Relaxed structures: Zn0.0625Cd0.9375Te/Cd0.8125Mg0.1875Te on CdTe(001)

Each layer is strained to the substrate's lattice, and an alloy is one quasirandom cell.

A superlattice of the two layers (Cd41Mg5Te48Zn2), relaxed in r2SCAN:
96
Lattice="9.232 0 0 0 9.232 0 0 0 38.8603" pbc="T T T"
Cd 4.618 4.624 0.774
Cd 9.23 4.622 0.759
Cd 4.617 9.224 0.782
Zn 9.228 9.225 0.781
Te 2.201 9.228 2.291
Te 7.03 9.231 2.301
Te 2.305 4.62 2.386
Te 6.927 4.617 2.395
Cd 2.291 2.281 3.973
Cd 6.942 2.282 3.983
Cd 2.29 6.952 3.982
Cd 6.942 6.951 3.986
Te 0.003 2.309 5.632
Te 4.614 2.301 5.599
Te 0.001 6.924 5.636
Te 4.615 6.932 5.603
Cd 4.616 0.002 7.244
Cd 0.001 0.002 7.256
Cd 0.001 4.616 7.266
Cd 4.616 4.616 7.254
Te 2.309 0.001 8.877
Te 6.923 0.001 8.875
Te 2.302 4.617 8.908
Te 6.931 4.617 8.907
Cd 2.28 2.291 10.529
Cd 6.953 2.291 10.529
Cd 2.28 6.942 10.529
Cd 6.953 6.942 10.529
Te 4.616 2.308 12.117
Te 4.616 6.925 12.118
Te 0 2.202 12.212
Te 0.001 7.032 12.213
Zn 0.001 0.002 13.734
Cd 4.615 0.001 13.745
Cd 0.001 4.616 13.723
Cd 4.615 4.616 13.737
Te 2.201 0.003 15.257
Te 7.031 0.001 15.253
Te 2.305 4.615 15.356
Te 6.927 4.615 15.351
Cd 2.292 2.278 16.948
Cd 6.939 2.277 16.94
Cd 2.293 6.956 16.94
Cd 6.94 6.955 16.937
Te 4.62 2.314 18.567
Te 9.228 2.302 18.599
Te 4.618 6.915 18.56
Te 9.231 6.932 18.59
Mg 4.624 4.616 20.155
Cd 9.224 4.62 20.218
Cd 4.625 9.229 20.191
Cd 9.225 9.231 20.23
Te 2.353 4.617 21.779
Te 6.877 4.65 21.806
Te 2.321 9.23 21.832
Te 6.913 9.205 21.859
Cd 2.322 2.322 23.439
Cd 6.91 2.326 23.432
Cd 2.325 6.909 23.449
Mg 6.915 6.913 23.441
Te 9.207 6.92 25.03
Te 4.616 2.339 25.094
Te 9.231 2.314 25.053
Te 4.65 6.891 25.068
Mg 4.614 4.623 26.685
Cd 9.229 4.624 26.689
Cd -0.001 9.226 26.68
Cd 4.618 9.224 26.676
Te 2.335 4.617 28.283
Te 6.892 4.615 28.285
Te 2.311 9.23 28.315
Te 6.921 9.231 28.32
Cd 2.32 2.318 29.94
Cd 6.911 2.319 29.94
Cd 2.32 6.912 29.939
Cd 6.91 6.911 29.939
Te 4.617 2.348 31.603
Te 9.229 2.318 31.556
Te 4.616 6.878 31.6
Te 9.231 6.913 31.551
Mg 4.622 4.614 33.236
Cd 9.225 4.617 33.206
Cd 4.623 9.228 33.178
Cd 9.225 9.23 33.17
Te 2.317 4.617 34.822
Te 6.914 4.645 34.845
Te 2.302 9.23 34.794
Te 6.929 9.201 34.818
Cd 2.277 2.292 36.443
Cd 6.953 2.293 36.433
Mg 6.956 6.938 36.441
Cd 2.281 6.938 36.453
Te 4.617 2.306 38.026
Te 4.649 6.927 37.999
Te 9.229 2.198 38.123
Te 9.206 7.034 38.1
